Relaxed structures: Pnma InSbS3(001) on R-3m GeSb2Te4(0001)

4 cells of InSbS3(001) on 9 of GeSb2Te4(0001), with [010] along [10-10]; the film is strained by +2.9% and −3.6% in the plane and +0.0% along its normal. The learned potential PET-MAD placed the film on the substrate, for up to three pairs of terminations. DFT then relaxed up to 6 Å on each side of the interface, with the rest of the substrate held and the rest of the film rigid, and the same atoms of each slab alone.

The interface (18 Ge, 24 In, 72 S, 60 Sb and 72 Te atoms), relaxed in r2SCAN+rVV10:
246
Lattice="0 7.3783 0 -19.1692 -3.6891 0 0 0 60.48" pbc="T T F"
Te -19.167 -1.229 7.157
Te -14.908 -1.229 7.157
Te -10.648 -1.229 7.157
Te -6.388 -1.229 7.157
Te -17.037 2.46 7.157
Te -12.777 2.46 7.157
Te -8.518 2.46 7.157
Te -4.258 2.46 7.157
Te -2.128 6.149 7.157
Sb -17.034 -2.457 8.856
Sb -12.774 -2.457 8.856
Sb -19.164 1.232 8.856
Sb -14.904 1.232 8.856
Sb -10.644 1.232 8.856
Sb -6.384 1.232 8.856
Sb -2.124 1.232 8.856
Sb -8.514 4.921 8.856
Sb -4.254 4.921 8.856
Te -17.038 0.002 10.866
Te -12.778 0.002 10.866
Te -8.518 0.002 10.866
Te -4.258 0.002 10.866
Te 0.001 0.002 10.866
Te -14.908 3.692 10.866
Te -10.648 3.691 10.866
Te -6.388 3.691 10.866
Te -2.129 3.691 10.866
Ge -14.909 -1.23 12.523
Ge -10.65 -1.23 12.523
Ge -6.39 -1.23 12.523
Ge -17.039 2.459 12.523
Ge -12.78 2.459 12.523
Ge -8.52 2.459 12.523
Ge -4.26 2.459 12.523
Ge 0 2.459 12.523
Ge -2.13 6.149 12.523
Te -17.039 -2.459 14.212
Te -12.78 -2.459 14.212
Te -14.909 1.23 14.212
Te -10.65 1.23 14.212
Te -6.39 1.23 14.212
Te -2.13 1.23 14.212
Te -8.52 4.919 14.212
Te -4.26 4.919 14.212
Te 0 4.919 14.212
Sb -17.039 0 16.22
Sb -12.78 0 16.22
Sb -8.52 0 16.22
Sb -4.26 0 16.22
Sb 0 0 16.22
Sb -14.909 3.689 16.22
Sb -10.65 3.689 16.22
Sb -6.39 3.689 16.22
Sb -2.13 3.689 16.22
Te -14.909 -1.23 17.92
Te -10.65 -1.23 17.92
Te -6.39 -1.23 17.92
Te -17.039 2.459 17.92
Te -12.78 2.459 17.92
Te -8.52 2.459 17.92
Te -4.26 2.459 17.92
Te 0 2.459 17.92
Te -2.13 6.149 17.92
Te -17.039 -2.459 20.875
Te -12.78 -2.459 20.875
Te -14.909 1.23 20.875
Te -10.65 1.23 20.875
Te -6.39 1.23 20.875
Te -2.13 1.23 20.875
Te -8.52 4.919 20.875
Te -4.26 4.919 20.875
Te 0 4.919 20.875
Sb -17.039 0 22.575
Sb -12.78 0 22.575
Sb -8.52 0 22.575
Sb -4.26 0 22.575
Sb 0 0 22.575
Sb -14.909 3.689 22.575
Sb -10.65 3.689 22.575
Sb -6.39 3.689 22.575
Sb -2.13 3.689 22.575
Te -14.909 -1.23 24.584
Te -10.65 -1.23 24.584
Te -6.39 -1.23 24.584
Te -17.039 2.459 24.584
Te -12.78 2.459 24.584
Te -8.52 2.459 24.584
Te -4.26 2.459 24.584
Te 0 2.459 24.584
Te -2.13 6.149 24.584
Ge -17.039 -2.459 26.273
Ge -12.78 -2.459 26.273
Ge -14.909 1.23 26.273
Ge -10.65 1.23 26.273
Ge -6.39 1.23 26.273
Ge -2.13 1.23 26.273
Ge -8.52 4.919 26.273
Ge -4.26 4.919 26.273
Ge 0 4.919 26.273
Te -17.041 -0.002 27.933
Te -10.647 3.716 27.937
Te -6.386 3.68 27.928
Te -2.134 3.723 27.923
Te -12.782 0.013 27.954
Te -8.527 0.009 27.95
Te -4.248 0.003 27.967
Te -0.005 0.012 27.959
Te -14.901 3.687 27.953
Sb -14.88 -1.196 29.929
Sb -6.37 -1.224 29.939
Sb -8.54 2.455 29.922
Sb -4.241 2.506 29.925
Sb -0.029 2.459 29.932
Sb -10.668 -1.216 29.991
Sb -17.045 2.451 29.951
Sb -12.776 2.497 29.966
Sb -2.145 6.174 30.008
Te -6.366 1.246 31.537
Te -17.093 -2.446 31.562
Te -14.862 1.255 31.624
Te -8.54 4.935 31.645
Te -12.799 -2.43 31.682
Te -19.151 1.241 31.694
Te -10.63 1.255 31.689
Te -2.134 1.265 31.676
Te -4.271 4.948 31.683
S -16.119 -0.571 34.433
S -6.542 -0.608 34.443
S -16.112 3.101 34.437
S -6.542 3.135 34.435
Sb -17.603 -2.425 35.35
Sb -17.607 1.266 35.378
Sb -8.014 1.264 35.356
Sb -8.04 4.953 35.391
S -13.015 -2.424 35.591
S -13.012 1.265 35.579
S -3.442 1.263 35.579
S -3.422 4.953 35.583
In -14.481 -0.577 36.555
In -4.898 -0.587 36.554
In -14.48 3.106 36.556
In -4.897 3.114 36.551
S -9.854 -0.576 37.074
S -9.855 3.107 37.074
S -0.27 3.107 37.069
S -0.271 6.801 37.07
S -16.302 -2.423 37.44
S -6.716 1.266 37.44
S -16.291 1.264 37.462
S -6.707 4.95 37.472
In -11.706 1.265 37.77
In -2.122 1.264 37.765
In -11.705 4.955 37.776
In -2.118 4.953 37.773
S -13.154 -0.579 38.783
S -3.569 -0.579 38.779
S -13.154 3.108 38.783
S -3.568 3.107 38.779
Sb -18.276 -0.581 39.318
Sb -8.691 -0.578 39.322
Sb -18.277 3.112 39.319
Sb -8.69 3.109 39.321
S -10.258 1.266 40.054
S -0.673 1.266 40.054
S -10.258 4.955 40.054
S -0.673 4.955 40.054
S -15.046 -2.429 41.12
S -15.046 1.261 41.12
S -5.461 1.261 41.12
S -5.461 4.95 41.12
Sb -13.488 -0.581 41.891
Sb -3.904 -0.581 41.891
Sb -13.488 3.108 41.891
Sb -3.904 3.108 41.891
S -17.959 -0.593 42.346
S -8.375 -0.593 42.346
S -17.959 3.097 42.346
S -8.375 3.097 42.346
In -16.505 -2.437 43.356
In -16.505 1.252 43.356
In -6.92 1.252 43.356
In -6.92 4.941 43.356
S -11.645 1.268 43.702
S -2.06 1.268 43.702
S -11.645 4.957 43.702
S -2.06 4.957 43.702
S -14.707 -0.583 44.124
S -5.123 -0.583 44.124
S -14.707 3.106 44.124
S -5.123 3.106 44.124
In -9.844 -0.571 44.463
In -9.844 3.118 44.463
In -0.259 3.118 44.463
In -0.259 6.807 44.463
S -17.977 -2.413 45.47
S -17.977 1.276 45.47
S -8.392 1.276 45.47
S -8.392 4.965 45.47
Sb -12.867 -2.419 45.929
Sb -12.867 1.27 45.929
Sb -3.283 1.27 45.929
Sb -3.283 4.959 45.929
S -11.302 -0.575 46.697
S -11.302 3.114 46.697
S -1.717 3.114 46.697
S -1.717 6.803 46.697
S -16.09 -0.573 47.791
S -6.505 -0.573 47.791
S -16.09 3.116 47.791
S -6.505 3.116 47.791
Sb -17.657 -2.417 48.515
Sb -17.657 1.272 48.515
Sb -8.073 1.272 48.515
Sb -8.073 4.961 48.515
S -13.183 -2.414 49.029
S -13.183 1.275 49.029
S -3.598 1.275 49.029
S -3.598 4.964 49.029
In -14.621 -0.57 50.048
In -5.037 -0.57 50.048
In -14.621 3.119 50.048
In -5.037 3.119 50.048
S -10.022 -0.57 50.376
S -10.022 3.12 50.376
S -0.438 3.12 50.376
S -0.438 6.809 50.376
S -16.483 -2.418 50.744
S -16.483 1.271 50.744
S -6.898 1.271 50.744
S -6.898 4.96 50.744
In -11.846 1.276 51.265
In -2.262 1.276 51.265
In -11.846 4.966 51.265
In -2.262 4.966 51.265
S -13.302 -0.569 52.226
S -3.718 -0.569 52.226
S -13.302 3.12 52.226
S -3.718 3.12 52.226
Sb -18.298 -0.565 52.459
Sb -8.713 -0.565 52.459
Sb -18.298 3.124 52.459
Sb -8.713 3.124 52.459
S -10.184 1.278 53.411
S -0.599 1.278 53.411
S -10.184 4.967 53.411
S -0.599 4.968 53.411

The strained slab of Pnma InSbS3(001) alone (24 In, 72 S and 24 Sb atoms), relaxed in r2SCAN+rVV10:
120
Lattice="0 7.3783 0 -19.1692 -3.6891 0 0 0 32" pbc="T T F"
S -16.119 -0.576 6.46
S -6.534 -0.576 6.461
S -16.118 3.112 6.462
S -6.534 3.112 6.463
Sb -17.573 -2.421 7.425
Sb -17.574 1.267 7.424
Sb -7.99 1.268 7.425
Sb -7.989 4.957 7.425
S -13.005 -2.421 7.667
S -13.005 1.267 7.667
S -3.42 1.267 7.668
S -3.42 4.957 7.668
In -14.468 -0.577 8.618
In -4.883 -0.577 8.619
In -14.466 3.112 8.619
In -4.882 3.112 8.619
S -9.85 -0.577 9.16
S -9.85 3.113 9.161
S -0.265 3.113 9.161
S -0.265 6.802 9.161
S -16.277 -2.422 9.503
S -16.277 1.269 9.502
S -6.693 1.269 9.502
S -6.693 4.956 9.503
In -11.698 1.267 9.857
In -2.113 1.268 9.857
In -11.698 4.957 9.858
In -2.113 4.957 9.858
S -13.15 -0.577 10.864
S -3.565 -0.577 10.864
S -13.149 3.112 10.865
S -3.564 3.112 10.865
Sb -18.267 -0.576 11.398
Sb -8.683 -0.576 11.398
Sb -18.267 3.113 11.399
Sb -8.682 3.113 11.399
S -10.237 1.269 12.135
S -0.652 1.269 12.135
S -10.237 4.958 12.135
S -0.652 4.958 12.135
S -15.025 -2.425 13.202
S -15.025 1.264 13.202
S -5.441 1.264 13.202
S -5.441 4.953 13.202
Sb -13.467 -0.578 13.973
Sb -3.883 -0.578 13.973
Sb -13.467 3.111 13.973
Sb -3.883 3.111 13.973
S -17.939 -0.589 14.428
S -8.354 -0.589 14.428
S -17.939 3.1 14.428
S -8.354 3.1 14.428
In -16.484 -2.434 15.437
In -16.484 1.255 15.437
In -6.899 1.255 15.437
In -6.899 4.944 15.437
S -11.624 1.271 15.783
S -2.039 1.271 15.783
S -11.624 4.96 15.783
S -2.039 4.96 15.783
S -14.687 -0.58 16.206
S -5.102 -0.58 16.206
S -14.687 3.109 16.206
S -5.102 3.109 16.206
In -9.823 -0.568 16.544
In -9.823 3.121 16.544
In -0.239 3.121 16.544
In -0.239 6.81 16.544
S -17.956 -2.41 17.552
S -17.956 1.279 17.552
S -8.372 1.279 17.552
S -8.372 4.968 17.552
Sb -12.847 -2.416 18.01
Sb -12.847 1.273 18.01
Sb -3.262 1.273 18.01
Sb -3.262 4.962 18.01
S -11.281 -0.572 18.778
S -11.281 3.117 18.778
S -1.697 3.117 18.778
S -1.697 6.806 18.778
S -16.07 -0.57 19.872
S -6.485 -0.57 19.872
S -16.07 3.119 19.872
S -6.485 3.119 19.872
Sb -17.637 -2.414 20.596
Sb -17.637 1.275 20.596
Sb -8.052 1.275 20.596
Sb -8.052 4.964 20.596
S -13.162 -2.411 21.111
S -13.162 1.278 21.111
S -3.578 1.278 21.111
S -3.578 4.967 21.111
In -14.601 -0.567 22.13
In -5.016 -0.567 22.13
In -14.601 3.122 22.13
In -5.016 3.122 22.13
S -10.002 -0.566 22.458
S -10.002 3.123 22.458
S -0.417 3.123 22.458
S -0.417 6.812 22.458
S -16.462 -2.415 22.826
S -16.462 1.274 22.826
S -6.878 1.274 22.826
S -6.878 4.964 22.826
In -11.826 1.28 23.346
In -2.241 1.28 23.346
In -11.826 4.969 23.346
In -2.241 4.969 23.346
S -13.282 -0.566 24.307
S -3.697 -0.566 24.307
S -13.282 3.123 24.307
S -3.697 3.123 24.307
Sb -18.277 -0.562 24.541
Sb -8.693 -0.562 24.541
Sb -18.277 3.127 24.541
Sb -8.693 3.127 24.541
S -10.163 1.281 25.492
S -0.579 1.282 25.492
S -10.163 4.971 25.492
S -0.579 4.971 25.492
